Relaxed structures from a DFT study of interstitial O in amorphous In-Zn oxide (In:Zn = 5:1)

They can include metastable forms and reference structures, such as a clean host or a free molecule. Learned potentials proposed many of the starting structures, and made any amorphous part.

A periodic cell (In60O103Zn12), relaxed in r2SCAN:
175
Lattice="13.2377 0 0 0 13.2377 0 0 0 13.2377" pbc="T T T"
O 12.193 4.176 0.139
O 4.662 11.655 0.127
O 5.066 6.323 0.212
O 0.354 9.393 0.15
In 3.19 13.068 0.195
In 3.14 5.29 0.341
O 11.221 7.278 0.291
In 5.775 8.255 0.288
O 7.081 1.877 0.538
In 12.967 6.096 0.502
In 7.846 13.191 0.646
O 12.776 0.758 0.722
O 3.633 9.017 0.865
In 0.191 2.728 1.029
O 1.764 6.805 0.962
Zn 0.835 11.215 0.954
In 8.971 7.047 1.093
O 9.234 11.583 1.104
In 11.54 9.311 1.18
O 4.021 1.26 1.31
O 4.55 3.917 1.281
O 7.611 4.413 1.317
In 11.018 12.978 1.252
O 1.862 3.898 1.725
O 12.287 11.348 1.771
In 5.851 5.418 1.938
O 6.254 9.521 1.876
O 2.434 11.79 1.932
O 9.457 8.909 2.061
In 4.566 10.885 2.08
O 6.671 12.036 2.077
O 7.18 7.037 2.348
In 2.914 7.973 2.536
In 7.484 2.814 2.613
In 8.123 10.539 2.603
In 3.595 2.667 2.738
O 12.759 5.874 2.66
O 9.767 6.153 2.845
O 12.576 3.103 2.903
O 8.169 0.83 2.965
O 4.399 6.608 3.127
In 11.013 4.551 3.194
O 11.982 9.133 3.194
O 11.265 0.264 3.276
O 5.585 2.053 3.507
O 9.377 3.254 3.515
In 1.108 4.57 3.577
In 5.937 8.364 3.622
In 6.27 0.093 3.656
O 4.136 9.414 3.706
O 6.572 4.496 3.826
O 1.547 8.787 3.811
O 4.471 12.236 3.84
O 2.204 1.499 3.891
In 11.953 11.451 3.931
In 2.394 12.63 3.856
In 8.052 5.904 4.034
In 13.136 7.548 3.996
O 9.824 10.889 4.048
In 12.962 1.484 4.187
In 10.099 8.716 4.155
In 9.739 1.332 4.278
O 3.286 4.106 4.282
O 0.365 12.8 4.522
O 7.511 9.611 4.604
O 1.173 6.152 4.868
In 4.542 5.688 5.111
O 0.587 3.237 5.219
O 6.301 7.006 5.152
Zn 5.69 2.873 5.265
O 10.96 4.873 5.277
O 9.015 7.281 5.295
O 11.657 7.848 5.425
O 6.741 12.346 5.424
In 2.783 9.297 5.495
O 11.409 2.005 5.56
O 2.491 11.427 5.619
Zn 4.8 11.552 5.722
In 2.492 2.706 5.817
In 8.676 11.446 5.829
O 9.638 0.045 5.888
O 12.471 10.935 5.916
O 7.281 1.982 6.092
O 3.501 7.192 6.255
In 7.462 8.306 6.333
In 12.255 3.787 6.449
O 4.348 2.07 6.497
O 5.708 4.498 6.454
In 10.517 6.403 6.55
O 4.643 9.831 6.64
O 9.922 9.814 6.57
In 0.778 12.181 6.698
In 1.616 6.219 6.914
O 1.112 8.604 6.871
In 12.235 9.207 6.96
In 7.844 3.65 7.14
O 2.669 4.39 7.115
O 1.644 0.997 7.155
In 6.749 0.302 7.261
In 10.587 1.137 7.357
O 12.851 5.504 7.438
O 8.804 5.454 7.501
Zn 4.728 8.005 7.526
O 8.98 9.191 7.527
O 4.841 12.574 7.531
Zn 3.523 0.721 7.697
O 8.112 12.052 7.774
O 12.353 0.013 7.942
In 4.492 3.837 8.09
O 11.295 7.564 8.076
O 6.574 7.764 8.121
O 9.202 2.451 8.237
O 11.882 2.754 8.232
Zn 4.768 10.762 8.534
O 1.461 11.125 8.453
In 0.357 1.707 8.764
In 1.825 9.033 8.823
O 6.72 3.993 8.925
In 7.418 6.037 9.023
O 1.367 6.905 9.017
O 11.819 10.067 8.984
O 3.873 8.865 9.08
O 3.916 2.058 9.214
In 10.151 8.799 9.334
In 12.574 6.366 9.358
In 11.508 12.044 9.386
O 6.724 0.686 9.51
Zn 10.327 3.396 9.502
O 4.11 5.376 9.476
O 6.371 10.576 9.727
O 1.139 3.536 9.838
In 7.997 12.017 9.829
O 9.85 13.066 9.993
Zn 4.865 0.506 10.077
Zn 7.311 2.48 10.068
O 8.886 7.256 10.077
O 1.427 0.642 10.21
O 3.97 11.929 10.214
O 11.225 4.949 10.303
In 2.214 5.472 10.387
In 1.842 11.777 10.406
Zn 4.452 7.642 10.478
O 8.927 10.088 10.463
O 6.222 6.693 10.643
In 7.218 8.648 10.597
O 11.719 7.892 10.699
O 11.947 1.819 10.892
In 2.638 2.363 10.917
O 1.456 9.588 10.864
O 9.024 2.839 11.039
O 12.784 11.865 10.982
Zn 5.222 5.009 11.101
Zn 10.115 1.195 11.403
In 12.807 3.741 11.373
In 12.613 9.735 11.406
O 0.39 5.741 11.559
In 10.378 6.521 11.566
O 3.042 6.994 11.637
In 5.423 11.143 11.569
O 6.282 3.487 11.659
O 5.347 9.059 11.683
O 4.112 1.089 11.836
O 3.407 4.167 11.846
In 0.056 0.505 11.955
O 7.445 11.951 12.048
O 1.108 2.369 12.41
O 1.561 12.235 12.541
O 10.959 10.127 12.595
In 8.928 10.405 12.589
In 8.136 3.734 12.707
O 8.977 5.677 12.719
In 2.15 8.506 12.684
O 7.897 8.545 12.794
In 5.153 2.41 13.126
O 9.742 0.768 13.228

A periodic cell (In60O103Zn12), relaxed in HSE06:
175
Lattice="13.2377 0 0 0 13.2377 0 0 0 13.2377" pbc="T T T"
O 9.729 0.742 0.04
O 12.22 4.181 0.132
O 0.358 9.401 0.138
O 4.665 11.663 0.138
O 5.036 6.326 0.231
In 3.197 13.071 0.193
O 11.24 7.281 0.277
In 5.756 8.245 0.307
In 3.131 5.258 0.371
In 12.968 6.092 0.504
O 7.071 1.842 0.55
O 12.75 0.766 0.685
In 7.842 13.168 0.669
O 3.611 9.013 0.849
O 1.767 6.787 0.946
Zn 0.841 11.229 0.944
In 0.185 2.723 1.019
In 8.981 7.056 1.089
O 9.227 11.558 1.116
In 11.552 9.304 1.181
O 3.998 1.27 1.311
O 4.549 3.909 1.293
O 7.577 4.383 1.293
In 11.026 12.96 1.254
O 1.856 3.883 1.732
O 12.292 11.344 1.782
In 5.85 5.411 1.935
O 6.238 9.522 1.867
O 2.441 11.802 1.937
O 9.468 8.896 2.083
In 4.569 10.896 2.086
O 6.685 12.027 2.111
O 7.169 7.039 2.312
In 2.925 7.971 2.516
In 7.495 2.809 2.612
In 8.122 10.52 2.611
O 12.758 5.864 2.656
In 3.614 2.658 2.757
O 9.742 6.097 2.805
O 12.58 3.091 2.89
O 8.156 0.835 2.991
O 4.396 6.607 3.119
In 11.014 4.537 3.197
O 11.997 9.114 3.182
O 11.277 0.251 3.267
O 5.6 2.048 3.534
O 9.406 3.219 3.473
In 1.106 4.562 3.569
In 5.926 8.368 3.605
In 6.278 0.088 3.678
O 4.129 9.413 3.682
O 6.605 4.496 3.808
O 1.563 8.715 3.819
O 4.48 12.235 3.849
O 2.235 1.491 3.902
In 11.962 11.463 3.933
In 2.402 12.633 3.858
In 8.042 5.933 4.002
In 13.127 7.525 4.001
O 9.831 10.893 4.063
In 9.761 1.322 4.246
In 12.967 1.486 4.179
In 10.122 8.747 4.16
O 3.28 4.116 4.274
O 0.369 12.814 4.513
O 7.49 9.607 4.58
O 1.104 6.107 4.894
In 4.543 5.699 5.099
O 6.308 7.008 5.109
O 0.592 3.22 5.198
Zn 5.708 2.88 5.296
O 10.982 4.889 5.269
O 9.03 7.293 5.253
O 11.657 7.872 5.425
O 6.763 12.355 5.447
O 11.418 2.033 5.524
In 2.769 9.296 5.482
O 2.464 11.416 5.594
Zn 4.815 11.547 5.726
In 2.493 2.712 5.798
In 8.7 11.482 5.844
O 9.655 0.073 5.876
O 12.477 10.942 5.909
O 7.256 1.992 6.185
O 3.478 7.177 6.238
In 7.477 8.297 6.291
In 12.286 3.814 6.428
O 4.325 2.086 6.499
O 5.658 4.514 6.453
In 10.511 6.414 6.53
O 4.605 9.83 6.616
O 9.888 9.818 6.566
In 0.786 12.169 6.697
In 1.609 6.208 6.915
O 1.105 8.632 6.882
In 12.232 9.22 6.96
O 1.646 0.974 7.144
O 2.616 4.365 7.125
In 7.901 3.624 7.202
In 6.755 0.287 7.299
In 10.65 1.165 7.305
O 12.844 5.516 7.44
O 8.785 5.468 7.454
Zn 4.712 8.016 7.498
O 8.981 9.182 7.499
O 4.848 12.572 7.538
Zn 3.531 0.729 7.691
O 8.146 12.075 7.797
O 12.342 0.013 7.956
O 6.558 7.737 8.035
In 4.455 3.835 8.068
O 11.283 7.569 8.059
O 9.293 2.442 8.241
O 11.958 2.753 8.19
Zn 4.765 10.763 8.548
O 1.465 11.137 8.462
In 0.406 1.715 8.737
In 1.819 9.042 8.824
O 6.75 4.012 8.932
In 7.404 6.062 8.978
O 1.355 6.911 9.007
O 11.773 10.087 8.96
O 3.863 8.886 9.059
O 3.905 2.058 9.219
In 12.565 6.379 9.343
In 10.136 8.795 9.317
In 11.496 12.057 9.397
O 6.719 0.684 9.533
O 4.091 5.336 9.472
Zn 10.416 3.313 9.565
O 6.37 10.575 9.748
O 1.151 3.536 9.85
In 7.992 11.994 9.849
Zn 4.854 0.515 10.097
Zn 7.282 2.491 10.101
O 8.881 7.245 10.065
O 9.842 12.982 10.117
O 1.413 0.653 10.211
O 11.248 4.955 10.307
O 3.964 11.934 10.254
In 2.212 5.498 10.392
In 1.833 11.787 10.412
Zn 4.461 7.697 10.475
O 8.914 10.052 10.48
O 6.21 6.715 10.599
O 11.704 7.902 10.682
In 7.248 8.625 10.666
O 11.9 1.868 10.903
In 2.639 2.383 10.928
O 1.433 9.597 10.854
O 12.784 11.87 10.979
O 9.005 2.826 11.066
Zn 5.207 5.015 11.086
In 12.835 3.76 11.375
In 12.604 9.739 11.408
Zn 10.087 1.179 11.455
O 0.397 5.754 11.559
In 10.387 6.516 11.553
O 3.037 7.042 11.591
In 5.429 11.139 11.585
O 6.266 3.499 11.681
O 5.38 9.063 11.708
In 0.042 0.527 11.93
O 4.105 1.122 11.853
O 3.373 4.199 11.854
O 7.442 11.926 12.071
O 1.095 2.371 12.402
O 1.562 12.27 12.539
O 10.965 10.122 12.609
In 8.939 10.406 12.597
In 8.128 3.763 12.694
O 8.995 5.689 12.721
In 2.133 8.493 12.678
O 7.908 8.546 12.821
In 5.168 2.399 13.155

A periodic cell (In60O103Zn12, charge -1, net moment 1 μB), relaxed in r2SCAN:
175
Lattice="13.2377 0 0 0 13.2377 0 0 0 13.2377" pbc="T T T"
O 9.708 0.862 0.106
O 11.208 7.262 0.144
O 0.34 9.493 0.099
O 4.631 11.693 0.144
O 12.059 4.095 0.236
In 5.717 8.281 0.217
In 3.167 13.122 0.238
In 2.809 5.145 0.318
O 7.008 1.926 0.555
In 12.889 6.059 0.59
In 7.804 0.006 0.679
O 12.77 0.648 0.75
O 3.624 9.031 0.847
In 8.917 7.084 0.948
O 1.754 6.866 1.049
In 11.563 9.341 1.042
Zn 0.751 11.277 1.045
In 0.11 2.646 1.081
O 9.187 11.617 1.112
O 4.043 1.313 1.321
O 4.442 3.983 1.298
O 7.602 4.476 1.276
In 10.976 12.95 1.289
O 1.783 3.797 1.787
In 5.776 5.485 1.811
O 6.217 9.549 1.801
O 9.421 8.964 1.866
O 12.185 11.302 1.965
O 2.389 11.848 1.99
In 4.553 10.927 2.094
O 6.649 12.066 2.127
O 7.143 7.075 2.24
In 2.864 8.012 2.54
In 7.394 2.875 2.582
In 8.087 10.515 2.606
O 12.791 5.742 2.67
O 9.739 6.191 2.704
In 3.604 2.671 2.79
O 12.032 8.571 2.823
O 8.117 0.899 2.978
O 12.516 3.049 2.956
In 10.966 4.55 3.079
O 4.398 6.672 3.075
O 11.158 0.417 3.265
O 5.588 2.081 3.594
O 9.235 3.403 3.611
In 5.896 8.389 3.56
In 6.259 0.112 3.712
In 1.043 4.457 3.66
O 6.446 4.581 3.742
O 4.099 9.462 3.678
In 10.233 8.519 3.819
In 8.012 5.904 3.921
O 1.519 8.782 3.881
O 4.457 12.272 3.913
In 2.33 12.656 3.922
O 2.228 1.509 3.976
In 13.188 7.414 4.041
O 9.83 10.637 4.132
In 11.655 11.75 4.205
In 9.588 1.41 4.341
In 12.815 1.54 4.337
O 3.241 4.097 4.326
O 7.336 9.718 4.526
O 0.251 12.885 4.651
O 1.3 6.102 4.853
In 4.574 5.71 5.03
O 11.253 5.072 5.059
O 6.332 7.06 5.097
O 9.061 7.339 5.071
Zn 5.778 2.948 5.339
O 0.505 3.183 5.369
O 11.677 7.986 5.38
In 2.774 9.337 5.494
O 6.838 12.419 5.518
O 11.158 2.085 5.646
O 2.39 11.444 5.636
O 10.001 12.963 5.634
Zn 4.863 11.598 5.743
In 2.498 2.693 5.874
In 8.683 11.344 5.934
O 7.492 2.059 6.038
O 12.372 10.965 6.037
O 3.542 7.197 6.247
In 7.583 8.343 6.223
O 5.616 4.563 6.448
In 10.485 6.426 6.396
O 4.421 2.066 6.524
In 12.069 3.842 6.523
O 4.578 9.91 6.626
In 0.739 12.187 6.775
In 1.703 6.172 6.917
O 1.152 8.563 6.914
O 8.347 5.771 7.024
In 12.347 9.176 6.969
O 9.044 9.589 7.081
O 1.666 0.974 7.218
In 8.212 3.645 7.183
O 2.637 4.313 7.241
In 6.804 0.436 7.298
O 12.925 5.569 7.32
In 10.46 0.92 7.352
Zn 4.792 8.08 7.44
O 4.918 12.621 7.538
Zn 3.559 0.738 7.723
O 10.159 4.633 7.705
O 8.503 12.486 7.815
O 11.177 7.62 7.961
O 6.629 7.933 8.043
O 12.303 13.231 7.996
In 4.535 3.861 8.125
O 11.891 2.691 8.259
O 9.156 2.165 8.384
Zn 4.737 10.812 8.541
O 1.444 11.078 8.475
In 0.354 1.712 8.793
O 6.898 4.019 8.827
In 7.312 6.108 8.899
In 1.858 8.98 8.867
In 9.893 8.97 8.941
O 11.704 10.077 8.949
O 3.909 8.892 9.023
O 1.347 6.845 9.066
O 3.923 2.076 9.233
In 12.486 6.383 9.152
Zn 10.404 3.438 9.43
O 6.716 0.747 9.527
In 11.46 12.048 9.472
O 4.182 5.359 9.564
O 6.384 10.721 9.679
In 8.007 12.136 9.849
O 1.135 3.562 9.918
O 8.904 7.323 9.877
Zn 7.399 2.539 10.049
Zn 4.869 0.543 10.101
O 1.433 0.642 10.22
O 3.956 11.957 10.199
O 11.426 4.984 10.392
In 2.255 5.443 10.405
Zn 4.44 7.689 10.44
O 8.891 10.136 10.378
In 1.839 11.76 10.427
O 9.877 12.964 10.351
In 7.208 8.723 10.534
O 6.235 6.802 10.555
O 11.923 7.806 10.633
In 2.635 2.351 10.941
O 1.479 9.583 10.861
O 11.985 1.812 10.972
O 9.109 2.919 11.035
O 12.843 11.828 10.959
In 12.6 9.692 11.303
Zn 5.247 5.205 11.352
In 10.383 6.62 11.424
Zn 10.149 1.283 11.52
In 12.848 3.728 11.495
O 6.323 3.562 11.627
O 3.011 7.066 11.557
O 5.331 9.139 11.619
In 5.415 11.215 11.575
O 4.122 1.088 11.855
O 3.509 4.073 11.906
In 0.073 0.467 11.976
O 7.42 11.997 12.07
O 0.87 5.382 12.15
O 1.144 2.29 12.502
O 8.918 5.774 12.541
O 10.946 10.178 12.493
In 8.915 10.458 12.553
O 1.573 12.235 12.577
In 8.159 3.807 12.67
In 2.116 8.503 12.708
O 7.869 8.604 12.692
In 5.098 2.525 13.082
O 5.091 6.303 13.235

A periodic cell (In60O103Zn12, charge -1, net moment 1 μB), relaxed in HSE06:
175
Lattice="13.2377 0 0 0 13.2377 0 0 0 13.2377" pbc="T T T"
O 9.691 0.819 0.114
O 0.352 9.473 0.108
O 12.068 4.093 0.207
O 11.238 7.266 0.152
In 5.714 8.263 0.243
O 4.619 11.69 0.15
In 3.171 13.121 0.231
In 2.756 5.08 0.334
O 6.972 1.877 0.595
In 12.886 6.033 0.585
O 12.725 0.655 0.711
In 7.795 13.224 0.689
O 3.607 9.005 0.837
O 1.762 6.831 1.043
In 8.93 7.099 0.968
Zn 0.775 11.272 1.026
In 0.079 2.636 1.062
In 11.577 9.309 1.063
O 9.185 11.595 1.124
O 3.996 1.33 1.315
O 4.42 3.984 1.301
O 7.576 4.433 1.254
In 10.966 12.938 1.291
O 1.748 3.775 1.783
In 5.777 5.464 1.797
O 6.201 9.552 1.789
O 9.431 8.951 1.928
O 12.205 11.299 1.951
O 2.4 11.855 1.992
In 4.553 10.931 2.097
O 6.654 12.059 2.139
O 7.126 7.072 2.202
In 2.867 7.995 2.524
In 7.416 2.856 2.585
In 8.076 10.51 2.6
O 12.771 5.747 2.661
O 9.699 6.117 2.676
In 3.628 2.665 2.808
O 12.497 3.033 2.932
O 12.018 8.644 2.888
O 8.118 0.883 3.002
In 10.952 4.531 3.102
O 4.401 6.666 3.059
O 11.172 0.35 3.279
In 5.882 8.385 3.531
O 5.603 2.076 3.615
O 9.273 3.325 3.579
In 1.038 4.469 3.635
In 6.27 0.108 3.72
O 6.479 4.573 3.722
O 4.092 9.453 3.654
In 7.989 5.942 3.899
In 10.224 8.604 3.892
O 1.53 8.727 3.877
O 4.472 12.263 3.912
In 2.358 12.662 3.921
O 2.269 1.503 3.982
In 13.162 7.41 4.04
In 11.761 11.683 4.126
O 9.85 10.702 4.173
In 9.627 1.373 4.32
In 12.832 1.536 4.308
O 3.229 4.118 4.298
O 7.345 9.686 4.469
O 0.278 12.897 4.621
O 1.239 6.084 4.861
In 4.562 5.727 5.015
O 11.255 5.091 5.059
O 6.336 7.06 5.051
O 9.068 7.335 5.061
O 0.518 3.186 5.316
Zn 5.783 2.96 5.372
O 11.674 7.996 5.398
In 2.766 9.339 5.475
O 6.851 12.41 5.512
O 11.214 2.122 5.593
O 2.365 11.427 5.607
Zn 4.912 11.586 5.741
O 9.932 13.07 5.737
In 2.492 2.715 5.844
O 12.403 10.966 5.996
In 8.718 11.389 5.975
O 7.427 2.073 6.15
O 3.515 7.202 6.221
In 7.578 8.36 6.172
In 10.483 6.428 6.4
O 4.374 2.105 6.526
In 12.123 3.877 6.489
O 5.544 4.593 6.45
O 4.561 9.909 6.605
In 0.754 12.18 6.768
In 1.687 6.186 6.908
O 1.14 8.586 6.93
O 8.392 5.715 7.018
In 12.34 9.196 6.97
O 9.047 9.58 7.035
O 1.668 0.964 7.197
O 2.577 4.316 7.232
In 6.818 0.403 7.33
In 10.61 1.028 7.326
In 8.262 3.603 7.255
O 12.92 5.596 7.325
Zn 4.775 8.089 7.417
O 4.923 12.625 7.54
Zn 3.567 0.751 7.706
O 10.191 4.636 7.701
O 6.623 7.892 7.946
O 8.382 12.366 7.863
O 11.163 7.631 7.961
O 12.336 13.227 8.014
In 4.469 3.865 8.101
O 11.975 2.708 8.212
O 9.26 2.142 8.399
O 1.447 11.087 8.482
Zn 4.749 10.816 8.553
In 0.418 1.724 8.769
O 6.941 4.043 8.844
In 7.312 6.125 8.856
In 1.854 8.989 8.872
In 9.858 8.986 8.907
O 11.646 10.109 8.884
O 3.899 8.905 9.007
In 12.479 6.414 9.146
O 1.337 6.852 9.068
O 3.905 2.074 9.235
Zn 10.463 3.418 9.453
In 11.447 12.059 9.466
O 6.717 0.755 9.559
O 4.166 5.32 9.568
O 6.372 10.694 9.725
O 1.151 3.559 9.926
O 8.902 7.333 9.868
In 7.985 12.115 9.887
Zn 4.86 0.549 10.114
Zn 7.345 2.563 10.099
O 1.425 0.648 10.226
O 3.951 11.958 10.234
O 11.445 5.009 10.391
In 2.255 5.457 10.408
Zn 4.452 7.738 10.443
O 8.889 10.111 10.397
In 1.832 11.767 10.428
O 9.866 12.916 10.385
O 6.229 6.822 10.502
O 11.921 7.835 10.631
In 7.245 8.694 10.614
O 1.465 9.59 10.863
O 11.954 1.838 10.969
In 2.637 2.359 10.956
O 12.83 11.823 10.951
O 9.085 2.921 11.058
In 12.605 9.701 11.336
Zn 5.231 5.218 11.352
In 10.397 6.643 11.419
Zn 10.118 1.272 11.527
In 12.862 3.732 11.482
O 3.01 7.09 11.523
In 5.408 11.192 11.594
O 6.312 3.571 11.661
O 5.362 9.125 11.657
O 4.118 1.111 11.869
O 3.484 4.083 11.914
In 0.054 0.481 11.951
O 0.87 5.386 12.146
O 7.414 11.97 12.094
O 1.12 2.294 12.491
O 10.96 10.162 12.532
In 8.161 3.865 12.649
O 8.947 5.81 12.552
In 8.938 10.468 12.555
O 1.563 12.263 12.572
In 2.111 8.473 12.707
O 7.905 8.615 12.729
In 5.106 2.516 13.112
O 5.141 6.299 13.219

A periodic cell (In60O103Zn12, charge -2), relaxed in r2SCAN:
175
Lattice="13.2377 0 0 0 13.2377 0 0 0 13.2377" pbc="T T T"
O 9.707 0.855 0.093
O 5.032 6.331 0.105
O 11.265 7.285 0.103
O 0.343 9.498 0.105
In 5.683 8.307 0.206
O 4.633 11.691 0.16
In 3.169 13.122 0.238
O 12.096 4.089 0.252
In 2.907 5.209 0.325
O 7.007 1.915 0.556
In 12.926 6.069 0.567
In 7.805 13.23 0.652
O 12.778 0.652 0.758
In 8.887 7.137 0.909
O 3.61 9.059 0.861
O 1.785 6.884 1.034
Zn 0.744 11.285 1.044
In 0.181 2.647 1.065
In 11.567 9.334 1.057
O 9.182 11.612 1.103
O 4.042 1.322 1.314
O 4.501 3.982 1.325
O 7.589 4.481 1.308
In 10.972 12.967 1.3
O 1.836 3.817 1.779
O 6.21 9.512 1.838
In 5.773 5.521 1.9
O 9.424 8.97 1.855
O 12.181 11.312 1.96
O 2.381 11.857 1.985
In 4.541 10.902 2.107
O 6.648 12.068 2.113
O 7.203 7.048 2.356
O 9.882 6.128 2.487
In 7.348 2.842 2.554
O 12.877 5.747 2.64
In 2.875 8.018 2.561
In 8.082 10.516 2.603
In 3.614 2.684 2.788
O 12.57 3.027 2.93
O 12.001 8.578 2.857
O 8.114 0.916 2.992
In 11.081 4.531 3.005
O 4.408 6.687 3.145
O 11.108 0.433 3.282
O 5.589 2.089 3.6
O 9.213 3.491 3.594
In 6.241 0.109 3.695
In 1.088 4.46 3.667
In 8.261 5.62 3.693
In 5.947 8.396 3.656
O 4.096 9.461 3.696
O 6.461 4.616 3.811
In 10.181 8.531 3.839
O 1.493 8.749 3.885
O 4.447 12.27 3.909
In 2.318 12.659 3.917
O 2.258 1.509 3.972
In 13.138 7.39 4.073
O 9.848 10.654 4.12
In 11.646 11.76 4.205
In 12.786 1.54 4.337
O 3.248 4.11 4.335
In 9.526 1.426 4.402
O 7.442 9.699 4.529
O 0.235 12.894 4.638
O 1.274 6.095 4.878
O 8.993 7.184 4.902
O 11.306 5.117 4.984
In 4.523 5.765 5.112
Zn 5.818 3.006 5.335
O 0.506 3.166 5.36
O 11.585 7.954 5.39
O 5.957 7.383 5.452
In 2.729 9.325 5.507
O 6.835 12.438 5.492
O 11.135 2.096 5.616
O 2.349 11.436 5.61
Zn 4.865 11.615 5.747
O 9.952 12.965 5.68
In 2.509 2.681 5.867
In 8.646 11.268 5.922
O 7.556 2.14 6.029
O 12.362 10.946 6.015
O 3.429 7.224 6.32
In 7.673 8.086 6.344
In 10.38 6.355 6.402
O 4.456 2.076 6.51
In 12.05 3.851 6.505
O 5.601 4.594 6.466
O 4.49 9.974 6.657
In 0.724 12.158 6.77
In 1.684 6.147 6.944
O 1.071 8.583 6.924
In 12.268 9.159 6.958
O 9.097 9.48 7.036
O 8.223 6.039 7.085
O 1.696 0.952 7.197
In 8.265 3.794 7.167
O 2.644 4.288 7.239
In 6.845 0.465 7.268
Zn 4.867 8.137 7.34
In 10.496 0.953 7.364
O 12.959 5.515 7.357
O 10.234 4.521 7.542
O 4.952 12.645 7.534
Zn 3.587 0.738 7.701
O 8.434 12.394 7.8
O 11.147 7.566 7.957
O 12.322 13.183 7.98
In 4.543 3.849 8.12
O 11.934 2.604 8.227
O 6.639 8.077 8.26
O 9.135 2.17 8.389
Zn 4.709 10.82 8.543
O 1.455 11.077 8.474
In 0.403 1.685 8.769
O 6.936 4.037 8.825
In 1.862 8.974 8.841
O 11.67 10.063 8.934
In 7.3 6.137 8.973
O 3.908 8.868 9.002
In 9.882 8.927 8.96
In 12.485 6.388 9.141
O 1.344 6.849 9.086
O 3.926 2.072 9.227
Zn 10.455 3.47 9.322
O 6.735 0.756 9.509
In 11.449 12.032 9.461
O 4.168 5.338 9.565
O 6.347 10.768 9.695
In 7.995 12.139 9.841
O 1.149 3.544 9.923
Zn 7.532 2.515 9.957
O 8.909 7.32 9.953
Zn 4.892 0.549 10.084
O 1.439 0.629 10.223
O 3.942 11.972 10.195
O 9.872 12.984 10.315
O 11.427 4.973 10.372
In 2.242 5.44 10.411
Zn 4.426 7.663 10.403
In 7.136 8.756 10.448
O 8.863 10.134 10.367
In 1.834 11.749 10.423
O 6.212 6.772 10.647
O 11.917 7.813 10.611
In 2.649 2.342 10.94
O 1.478 9.571 10.856
O 11.994 1.806 10.998
O 12.833 11.814 10.955
O 9.134 2.942 11.051
Zn 5.244 5.158 11.317
In 12.598 9.679 11.315
In 10.399 6.607 11.429
Zn 10.151 1.299 11.506
In 12.845 3.72 11.487
O 6.329 3.562 11.641
O 3.029 7.045 11.582
O 5.294 9.151 11.606
In 5.395 11.231 11.578
O 4.141 1.077 11.849
O 3.529 4.061 11.931
In 0.071 0.454 11.977
O 0.86 5.382 12.118
O 7.415 11.998 12.069
O 1.175 2.26 12.497
O 10.936 10.164 12.498
In 8.903 10.44 12.54
O 8.927 5.772 12.556
O 1.576 12.228 12.574
In 8.149 3.822 12.671
In 2.126 8.512 12.702
O 7.825 8.608 12.699
In 5.098 2.532 13.075
